Relaxed structures from a DFT study of these cases, among others:
- the reaction ScBr* + F* + HBr(g) → ScBr2* + HF(g) at a top Sc atom (originally bonded to 5 F) on ScF3(100) at its fivefold site
- the reaction ScBr2* + F* → Sc vacancy + ScFBr2(g) at a top Sc atom (originally bonded to 5 F) on ScF3(100) at its fivefold site
- the reaction Sc* + 3 F* → Sc vacancy + ScF3(g) at a top Sc atom (originally bonded to 5 F) on ScF3(100) at its fivefold site
- the reaction Sc* + 3 F* + 2 HBr(g) → Sc vacancy + ScFBr2(g) + 2 HF(g) at a top Sc atom (originally bonded to 5 F) on ScF3(100) at its fivefold site
- the etch reaction ScF3(s) + 2 HBr(g) → ScFBr2(g) + 2 HF(g) of bulk ScF3 (Pm-3m)
- the reaction ScBr* + F* + SiBr4(g) → ScBr2* + SiFBr3(g) at a top Sc atom (originally bonded to 5 F) on ScF3(100) at its fivefold site
- the reaction Sc* + 3 F* + 2 SiBr4(g) → Sc vacancy + ScFBr2(g) + 2 SiFBr3(g) at a top Sc atom (originally bonded to 5 F) on ScF3(100) at its fivefold site
- a top Sc atom (originally bonded to 5 F) carrying 1 Br (the surface has 1 F fewer) on ScF3(100) at its fivefold site

They can include metastable forms and reference structures, such as a clean host or a free molecule. Learned potentials proposed many of the starting structures, and made any amorphous part.

A slab (2 Br, 88 F and 30 Sc atoms), relaxed in r2SCAN+rVV10 with the first 35 atoms held:
120
Lattice="12.7155 0 0 0 12.7155 0 0 0 32.5" pbc="T T F"
F 8.837 1.39 6.002
F 1.21 3.934 6.002
F 6.298 6.477 6
F 11.379 9.02 6.001
F 3.749 11.561 6.002
Sc 8.912 1.263 7.825
Sc 1.282 3.806 7.824
Sc 6.368 6.349 7.822
Sc 11.455 8.892 7.823
Sc 3.825 11.435 7.824
F 10.866 0.598 7.906
F 0.639 1.844 7.917
F 3.237 3.141 7.907
F 5.725 4.387 7.915
F 8.323 5.684 7.906
F 10.812 6.931 7.918
F 0.694 8.227 7.903
F 3.183 9.474 7.919
F 5.78 10.771 7.904
F 8.268 12.017 7.918
F 4.487 0.663 8.087
F 6.963 1.904 8.101
F 9.573 3.205 8.089
F 12.049 4.447 8.099
F 1.943 5.748 8.091
F 4.419 6.989 8.096
F 7.029 8.292 8.088
F 9.506 9.533 8.1
F 12.117 10.835 8.087
F 1.877 12.076 8.102
Sc 0.005 0.001 8.293
Sc 5.091 2.544 8.293
Sc 10.177 5.087 8.293
Sc 2.548 7.63 8.292
Sc 7.634 10.173 8.293
F 8.998 1.163 10.012
F 1.341 3.707 9.988
F 6.429 6.225 9.977
F 11.526 8.813 9.972
F 3.951 11.341 9.971
F 12.586 0.148 10.201
F 5.019 2.667 10.206
F 10.024 5.213 10.199
F 2.466 7.744 10.208
F 7.534 10.311 10.208
F 12.045 4.406 11.841
F 1.889 12.032 11.799
F 6.969 1.859 11.899
Sc 6.373 6.346 11.93
Sc 11.446 8.89 11.925
Sc 3.811 11.441 11.918
Sc 8.902 1.26 11.99
Sc 1.264 3.812 11.962
F 4.444 6.951 12.005
F 6.955 8.275 11.982
F 9.516 9.49 11.999
F 12.037 10.823 12.043
F 4.402 0.653 12.084
F 3.198 3.211 12.124
F 9.512 3.185 12.089
F 1.889 5.736 12.068
F 10.859 6.982 12.126
F 3.229 9.529 12.149
F 10.837 0.661 12.246
F 0.696 1.877 12.214
Sc 5.1 2.538 12.246
F 5.758 4.439 12.221
F 8.28 5.751 12.227
F 0.649 8.308 12.21
F 8.32 12.048 12.207
Sc 0.022 12.704 12.223
Sc 10.193 5.075 12.252
Sc 2.554 7.627 12.266
Sc 7.624 10.163 12.264
F 5.72 10.857 12.252
F 8.673 1.373 14.041
F 0.895 3.981 13.974
F 6.314 6.478 14.006
F 11.349 8.964 14.002
F 3.58 11.554 14.001
F 0.525 12.41 14.137
F 5.461 2.36 14.21
F 10.361 5.087 14.202
F 2.659 7.628 14.22
F 7.645 9.988 14.216
F 3.154 3.202 14.785
F 11.008 0.52 15.049
Sc 9.274 1.131 15.912
Sc 1.469 3.762 15.861
Sc 6.424 6.348 15.914
Sc 11.451 8.863 15.914
Sc 3.746 11.482 15.91
F 0.786 1.836 16.028
Sc 4.646 2.702 16.032
F 9.821 3.041 15.99
F 8.507 12.003 15.963
F 5.5 4.546 16.119
F 2.086 5.644 16.093
F 8.255 5.596 16.087
F 0.625 8.266 16.111
F 5.654 10.949 16.07
Sc 12.691 12.702 16.057
F 4.144 0.728 16.163
F 10.886 6.99 16.202
F 3.203 9.609 16.188
F 12.104 10.755 16.202
Sc 10.32 4.991 16.331
F 4.592 7.068 16.292
F 7.067 8.186 16.283
F 9.602 9.47 16.316
Sc 7.636 10.188 16.334
F 12.319 4.39 16.351
Sc 2.598 7.615 16.35
F 1.866 12.013 16.506
Br 6.98 1.895 17.2
F 3.044 3.207 17.172
Br 11.001 0.611 18.016
F 10.1 5.003 18.146
F 7.485 10.353 18.148
F 2.473 7.641 18.178

A slab (2 Br, 88 F and 30 Sc atoms), relaxed in r2SCAN+rVV10 with the first 35 atoms held:
120
Lattice="12.7155 0 0 0 12.7155 0 0 0 32.5" pbc="T T F"
F 8.837 1.39 6.002
F 1.21 3.934 6.002
F 6.298 6.477 6
F 11.379 9.02 6.001
F 3.749 11.561 6.002
Sc 8.912 1.263 7.825
Sc 1.282 3.806 7.824
Sc 6.368 6.349 7.822
Sc 11.455 8.892 7.823
Sc 3.825 11.435 7.824
F 10.866 0.598 7.906
F 0.639 1.844 7.917
F 3.237 3.141 7.907
F 5.725 4.387 7.915
F 8.323 5.684 7.906
F 10.812 6.931 7.918
F 0.694 8.227 7.903
F 3.183 9.474 7.919
F 5.78 10.771 7.904
F 8.268 12.017 7.918
F 4.487 0.663 8.087
F 6.963 1.904 8.101
F 9.573 3.205 8.089
F 12.049 4.447 8.099
F 1.943 5.748 8.091
F 4.419 6.989 8.096
F 7.029 8.292 8.088
F 9.506 9.533 8.1
F 12.117 10.835 8.087
F 1.877 12.076 8.102
Sc 0.005 0.001 8.293
Sc 5.091 2.544 8.293
Sc 10.177 5.087 8.293
Sc 2.548 7.63 8.292
Sc 7.634 10.173 8.293
F 8.88 1.207 10.014
F 1.231 3.72 9.97
F 6.402 6.236 9.976
F 11.498 8.825 9.979
F 3.825 11.362 9.99
F 0.014 0.105 10.21
F 5.149 2.652 10.206
F 10.138 5.169 10.213
F 2.487 7.749 10.21
F 7.679 10.277 10.201
F 3.154 3.103 11.895
Sc 1.278 3.803 11.923
Sc 6.362 6.354 11.93
Sc 11.441 8.896 11.935
F 5.708 10.684 11.946
F 10.793 0.545 11.969
F 4.523 0.626 12.05
Sc 8.906 1.257 11.995
F 1.969 5.695 12.015
F 4.47 7.061 12.041
F 7.091 8.225 11.996
Sc 3.83 11.429 11.968
F 9.597 3.163 12.086
F 12.108 4.504 12.126
F 10.734 7.021 12.13
F 9.563 9.618 12.09
F 12.18 10.778 12.077
F 1.932 12.161 12.072
F 0.58 1.927 12.235
F 7.003 1.975 12.188
Sc 5.069 2.548 12.234
F 5.66 4.476 12.209
F 8.236 5.641 12.173
F 0.599 8.178 12.176
F 3.082 9.563 12.225
F 8.17 12.104 12.226
Sc 12.708 -0.001 12.254
Sc 10.173 5.083 12.274
Sc 2.537 7.624 12.271
Sc 7.617 10.167 12.263
F 9.14 1.243 14.048
F 1.463 3.824 14.015
F 6.339 6.462 14.011
F 11.395 8.945 14.012
F 4.21 11.421 13.98
F 12.306 0.063 14.219
F 4.526 2.711 14.152
F 10.23 5.133 14.23
F 2.543 7.475 14.224
F 7.491 10.045 14.215
F 1.894 11.957 14.785
F 6.784 1.985 15.054
Sc 8.521 1.392 15.921
Sc 1.334 3.76 15.929
Sc 6.337 6.391 15.927
Sc 11.364 8.902 15.925
Sc 3.607 11.479 15.865
F 7.984 12.191 15.942
F 9.274 3.236 16.029
F 3.014 9.579 16.034
Sc 0.428 12.517 16.04
F 4.287 0.679 16.1
F 0.95 1.779 16.092
Sc 5.105 2.522 16.071
F 5.703 4.475 16.137
F 12.145 4.268 16.155
F 8.198 5.774 16.248
F 4.458 6.955 16.246
F 10.737 7.046 16.231
F 0.494 8.155 16.165
F 9.536 9.635 16.164
F 12.298 10.679 16.222
Sc 10.161 5.047 16.348
F 1.875 5.623 16.273
F 6.909 8.247 16.294
Sc 7.476 10.248 16.347
F 5.476 10.835 16.326
Sc 2.481 7.619 16.353
F 3.217 3.227 16.513
Br 10.824 0.643 17.204
F 2.042 12.038 17.175
Br 6.801 1.913 18.026
F 10.26 4.966 18.172
F 2.495 7.709 18.183
F 7.668 10.331 18.162

A slab (2 Br, 88 F and 30 Sc atoms), relaxed in r2SCAN+rVV10 with the first 35 atoms held:
120
Lattice="12.7155 0 0 0 12.7155 0 0 0 32.5" pbc="T T F"
F 8.837 1.39 6.002
F 1.21 3.934 6.002
F 6.298 6.477 6
F 11.379 9.02 6.001
F 3.749 11.561 6.002
Sc 8.912 1.263 7.825
Sc 1.282 3.806 7.824
Sc 6.368 6.349 7.822
Sc 11.455 8.892 7.823
Sc 3.825 11.435 7.824
F 10.866 0.598 7.906
F 0.639 1.844 7.917
F 3.237 3.141 7.907
F 5.725 4.387 7.915
F 8.323 5.684 7.906
F 10.812 6.931 7.918
F 0.694 8.227 7.903
F 3.183 9.474 7.919
F 5.78 10.771 7.904
F 8.268 12.017 7.918
F 4.487 0.663 8.087
F 6.963 1.904 8.101
F 9.573 3.205 8.089
F 12.049 4.447 8.099
F 1.943 5.748 8.091
F 4.419 6.989 8.096
F 7.029 8.292 8.088
F 9.506 9.533 8.1
F 12.117 10.835 8.087
F 1.877 12.076 8.102
Sc 0.005 0.001 8.293
Sc 5.091 2.544 8.293
Sc 10.177 5.087 8.293
Sc 2.548 7.63 8.292
Sc 7.634 10.173 8.293
F 8.973 1.127 10.019
F 1.332 3.694 9.986
F 6.436 6.209 9.967
F 11.518 8.786 9.972
F 3.919 11.319 9.975
F 12.611 0.246 10.189
F 5.01 2.681 10.207
F 10.097 5.205 10.204
F 2.461 7.748 10.209
F 7.546 10.363 10.204
F 12.131 10.824 11.815
F 9.589 3.176 11.918
Sc 1.289 3.793 11.94
Sc 6.369 6.358 11.917
F 7.01 8.265 11.909
Sc 11.45 8.909 11.942
Sc 3.814 11.44 11.927
F 1.917 12.113 11.851
F 4.479 0.63 12.034
Sc 8.918 1.27 11.996
F 7.001 1.916 11.972
F 12.104 4.481 12.049
F 1.942 5.699 12.042
F 4.457 7.001 11.976
F 9.528 9.547 11.988
F 10.783 6.998 12.098
F 0.622 1.905 12.222
F 3.184 3.149 12.198
F 5.723 4.463 12.214
Sc 10.183 5.076 12.239
F 8.268 5.708 12.234
F 0.624 8.222 12.227
F 3.161 9.544 12.196
F 5.701 10.798 12.231
Sc 0.013 12.693 12.205
F 10.813 0.589 12.265
Sc 5.111 2.537 12.265
Sc 2.547 7.619 12.267
Sc 7.627 10.167 12.255
F 8.26 12.086 12.299
F 11.463 9.363 13.935
F 8.786 1.572 14.047
F 1.255 3.84 14.025
F 6.312 6.549 13.985
F 3.606 11.596 14.006
F 5.186 2.442 14.223
F 10.161 4.68 14.201
F 2.664 7.499 14.218
F 7.574 9.893 14.189
F 0.356 12.432 14.153
F 10.98 7.034 14.742
F 10.947 0.737 15.183
Sc 11.41 8.74 15.82
F 8.416 11.992 15.805
Sc 1.341 3.749 15.932
Sc 6.416 6.373 15.891
Sc 3.731 11.461 15.92
Sc 9.083 1.116 15.952
Sc 10.418 5.574 16.003
F 8.428 6.069 15.97
F 0.602 8.14 16.032
F 3.208 3.111 16.12
F 5.974 4.447 16.107
F 9.536 9.374 16.131
F 3.15 9.572 16.133
F 5.621 10.829 16.068
Sc 12.569 12.634 16.106
F 7.131 1.656 16.238
F 0.598 1.884 16.247
F 12.238 4.645 16.165
F 4.531 6.89 16.245
F 12.117 10.656 16.182
F 4.411 0.575 16.288
Sc 5.241 2.481 16.346
F 2.016 5.577 16.287
Sc 2.562 7.581 16.347
Sc 7.613 10.15 16.298
F 6.89 8.225 16.415
F 1.842 12.082 16.433
F 10.905 7.16 17.141
Br 9.524 3.423 17.303
Br 10.786 0.141 18.051
F 7.635 10.485 18.097
F 5.145 2.669 18.162
F 2.508 7.701 18.173

A slab (2 Br, 88 F and 30 Sc atoms), relaxed in r2SCAN+rVV10 with the first 35 atoms held:
120
Lattice="12.7155 0 0 0 12.7155 0 0 0 32.5" pbc="T T F"
F 8.837 1.39 6.002
F 1.21 3.934 6.002
F 6.298 6.477 6
F 11.379 9.02 6.001
F 3.749 11.561 6.002
Sc 8.912 1.263 7.825
Sc 1.282 3.806 7.824
Sc 6.368 6.349 7.822
Sc 11.455 8.892 7.823
Sc 3.825 11.435 7.824
F 10.866 0.598 7.906
F 0.639 1.844 7.917
F 3.237 3.141 7.907
F 5.725 4.387 7.915
F 8.323 5.684 7.906
F 10.812 6.931 7.918
F 0.694 8.227 7.903
F 3.183 9.474 7.919
F 5.78 10.771 7.904
F 8.268 12.017 7.918
F 4.487 0.663 8.087
F 6.963 1.904 8.101
F 9.573 3.205 8.089
F 12.049 4.447 8.099
F 1.943 5.748 8.091
F 4.419 6.989 8.096
F 7.029 8.292 8.088
F 9.506 9.533 8.1
F 12.117 10.835 8.087
F 1.877 12.076 8.102
Sc 0.005 0.001 8.293
Sc 5.091 2.544 8.293
Sc 10.177 5.087 8.293
Sc 2.548 7.63 8.292
Sc 7.634 10.173 8.293
F 8.985 1.13 10.018
F 1.334 3.71 9.985
F 6.419 6.195 9.979
F 11.49 8.776 9.968
F 3.903 11.348 9.972
F 12.619 0.136 10.208
F 5.041 2.696 10.206
F 10.024 5.259 10.198
F 2.495 7.741 10.206
F 7.594 10.36 10.201
F 12.081 4.533 11.822
F 7.003 1.965 11.921
Sc 6.387 6.358 11.929
F 7.091 8.248 11.851
Sc 11.465 8.882 11.921
Sc 3.821 11.443 11.924
Sc 8.9 1.271 11.993
F 9.62 3.157 11.975
Sc 1.259 3.812 11.961
F 4.5 7.069 12.014
F 12.147 10.78 11.962
F 1.935 12.137 11.973
F 4.517 0.627 12.058
F 3.161 3.099 12.103
F 2.019 5.692 12.063
F 9.565 9.597 12.07
F 0.59 1.911 12.211
Sc 5.096 2.553 12.242
F 8.246 5.644 12.237
F 10.749 7.016 12.201
F 0.629 8.181 12.159
F 3.127 9.567 12.159
Sc 7.635 10.161 12.223
F 5.708 10.748 12.166
F 10.783 0.564 12.298
F 5.655 4.496 12.271
Sc 10.193 5.069 12.25
Sc 2.568 7.62 12.263
F 8.216 12.086 12.263
Sc 0.004 12.7 12.265
F 8.758 1.555 14.046
F 0.852 4.023 13.959
F 6.384 6.645 14.006
F 11.484 8.995 13.984
F 3.797 11.522 14.011
F 5.451 2.374 14.205
F 10.289 4.943 14.209
F 2.669 7.61 14.215
F 7.479 9.776 14.171
F 0.18 12.451 14.199
F 3.123 3.28 14.748
F 8.083 12.068 15.193
Sc 1.414 3.755 15.845
F 10.794 0.461 15.851
Sc 6.436 6.451 15.912
Sc 11.473 8.824 15.891
Sc 3.828 11.484 15.925
Sc 8.931 1.066 15.953
F 0.782 1.845 15.967
Sc 4.599 2.776 15.999
F 5.493 4.637 16.015
F 9.552 9.453 16.02
F 4.182 0.757 16.102
F 2.051 5.649 16.122
F 8.23 5.64 16.095
F 10.849 6.953 16.137
F 0.634 8.215 16.099
F 3.28 9.595 16.138
Sc 7.705 10.297 16.112
F 9.667 2.939 16.225
F 12.25 4.353 16.345
Sc 10.26 4.923 16.339
F 4.609 7.119 16.3
Sc 2.602 7.616 16.345
F 12.08 10.667 16.323
F 5.741 10.924 16.3
Sc 0.026 12.658 16.316
F 7.068 8.324 16.441
F 1.968 11.947 16.382
F 3.009 3.225 17.148
Br 6.816 2.046 17.317
F 12.55 0.196 18.117
F 10.064 5.11 18.147
Br 8.694 11.764 18.059
F 2.521 7.693 18.174

A molecule (2 Br, 1 F and 1 Sc atoms), relaxed in r2SCAN+rVV10:
4
pbc="F F F"
Sc 0.026 0.086 0.096
F 0.418 1.242 1.438
Br -1.76 -1.535 0.435
Br 1.316 0.207 -1.969
